Relaxed structures: MgS0.1875Se0.8125/ZnSe0.4375Te0.5625 on ZnSe0.4375Te0.5625(001)

Each layer is strained to the substrate's lattice, and an alloy is one quasirandom cell.

Bulk MgS0.1875Se0.8125, strained in its (001) plane (16 Mg, 3 S and 13 Se atoms), relaxed in r2SCAN+rVV10:
32
Lattice="8.3354 0 0 0 8.3354 0 0 0 11.7086" pbc="T T T"
Mg 0.007 4.167 0.703
Mg 4.164 4.156 0.746
Mg 0.057 0.003 0.803
Mg 4.108 0.005 0.81
S 2.075 0.016 2.217
Se 6.258 0.019 2.223
Se 6.269 4.143 2.223
Se 2.069 4.154 2.217
Mg 2.076 6.314 3.599
Mg 2.021 2.023 3.655
Mg 6.256 6.255 3.673
Mg 6.316 2.072 3.757
S 0.031 2.056 5.13
Se 4.138 2.062 5.114
Se 0.024 6.282 5.129
Se 4.142 6.275 5.112
Mg 0.014 4.109 6.501
Mg 4.105 0.002 6.626
Mg 0.061 0.061 6.599
Mg 4.152 4.168 6.557
S 2.077 0.008 8.03
Se 6.258 0.008 8.024
Se 2.069 4.164 8.033
Se 6.265 4.161 8.016
Mg 2.082 6.317 9.447
Mg 2.087 2.024 9.45
Mg 6.249 2.079 9.52
Mg 6.254 6.257 9.51
Se 0.023 2.054 10.971
Se 4.146 2.06 10.981
Se 0.021 6.282 10.975
Se 4.148 6.269 10.986

Bulk ZnSe0.4375Te0.5625, strained in its (001) plane (7 Se, 9 Te and 16 Zn atoms), relaxed in r2SCAN+rVV10:
32
Lattice="8.3354 0 0 0 8.3354 0 0 0 11.7739" pbc="T T T"
Zn 0.092 0.012 0.626
Zn 4.154 4.054 0.645
Zn 0.022 4.17 0.551
Zn 4.068 0.097 0.728
Se 2.048 0.039 2.139
Te 6.28 0.033 2.152
Te 2.056 4.138 2.158
Te 6.284 4.133 2.155
Zn 2.081 6.352 3.541
Zn 1.989 1.992 3.651
Zn 6.251 6.256 3.678
Zn 6.362 2.077 3.784
Se 0.058 2.068 5.18
Te 4.127 2.066 5.176
Te 0.049 6.268 5.176
Te 4.116 6.265 5.181
Zn 0.103 4.07 6.626
Zn 0.095 0.101 6.655
Zn 4.051 4.159 6.735
Zn 4.064 0.003 6.765
Te 6.282 0.033 8.145
Te 6.279 4.136 8.144
Se 2.044 0.031 8.161
Se 2.042 4.135 8.155
Zn 1.996 6.249 9.473
Zn 2.066 2.085 9.571
Zn 6.368 6.264 9.648
Zn 6.25 2.071 9.749
Se 0.044 2.073 11.011
Se 4.112 2.057 11.002
Se 0.064 6.273 11.012
Te 4.131 6.263 11.01

A superlattice of the two layers (24 Mg, 5 S, 28 Se, 15 Te and 24 Zn atoms), relaxed in r2SCAN:
96
Lattice="8.3354 0 0 0 8.3354 0 0 0 35.2587" pbc="T T T"
Mg 0.014 4.063 0.707
Mg 0.072 0.102 0.799
Mg 4.106 0.03 0.942
Mg 4.164 4.15 0.855
S 2.045 0.039 2.28
Se 6.299 0.036 2.267
Se 2.042 4.138 2.27
Se 6.301 4.136 2.266
Mg 2.054 6.315 3.631
Mg 2.017 2.029 3.731
Mg 6.285 6.262 3.701
Mg 6.329 2.076 3.8
Se 4.15 2.065 5.147
Se 4.147 6.278 5.109
S 0.029 2.064 5.18
Se 0.027 6.277 5.173
Mg 0.018 4.111 6.545
Mg 0.068 0.062 6.614
Mg 4.162 4.18 6.574
Mg 4.108 8.331 6.643
S 2.081 0.01 8.032
Se 6.263 0.008 8.024
Se 2.082 4.165 8.04
Se 6.265 4.165 8.03
Mg 2.09 2.024 9.447
Mg 2.083 6.318 9.437
Mg 6.254 2.077 9.515
Mg 6.259 6.264 9.506
Se 0.027 2.064 10.954
Se 4.15 2.066 10.953
Se 0.026 6.272 10.95
Se 4.148 6.275 10.956
Mg 0.011 4.171 12.403
Mg 4.164 4.163 12.412
Mg 4.107 0.011 12.473
Mg 0.065 8.332 12.461
S 2.08 0.011 13.866
Se 6.259 0.011 13.862
Se 2.082 4.157 13.886
Se 6.26 4.156 13.889
Mg 2.024 2.016 15.299
Mg 2.096 6.32 15.256
Mg 6.241 6.27 15.336
Mg 6.319 2.064 15.379
S 0.031 2.048 16.735
Se 4.143 2.046 16.738
Se 0.028 6.283 16.744
Se 4.14 6.283 16.791
Zn 0.019 4.099 17.967
Zn 0.076 0.063 18.08
Zn 4.153 4.14 18.059
Zn 4.088 0.023 18.175
Se 2.05 0.034 19.565
Te 6.28 0.022 19.611
Te 2.053 4.141 19.57
Te 6.283 4.129 19.571
Zn 2.058 6.349 20.972
Zn 2.001 1.995 21.075
Zn 6.262 6.23 21.112
Zn 6.34 2.084 21.212
Se 0.052 2.069 22.592
Te 4.119 2.068 22.617
Te 0.045 6.254 22.618
Te 4.111 6.254 22.595
Zn 0.09 0.101 24.071
Zn 0.09 4.055 24.066
Zn 4.036 4.163 24.173
Zn 4.065 8.324 24.183
Se 2.042 0.023 25.577
Te 6.28 0.032 25.573
Se 2.031 4.134 25.587
Te 6.267 4.136 25.581
Zn 1.991 6.249 26.908
Zn 2.06 2.076 26.985
Zn 6.366 6.268 27.087
Zn 6.242 2.068 27.186
Se 0.046 2.075 28.439
Se 4.097 2.052 28.429
Se 0.064 6.274 28.446
Te 4.122 6.261 28.444
Zn 0.098 0.016 29.833
Zn 4.142 4.045 29.849
Zn 0.026 4.172 29.767
Zn 4.046 0.097 29.936
Te 6.274 0.035 31.325
Te 6.279 4.134 31.35
Se 2.042 0.041 31.368
Te 2.056 4.138 31.384
Zn 2.082 6.354 32.78
Zn 1.995 1.995 32.892
Zn 6.23 6.269 32.857
Zn 6.381 2.064 32.961
Se 0.038 2.047 34.401
Te 4.165 2.055 34.375
Te 0.014 6.284 34.371
Te 4.135 6.289 34.402
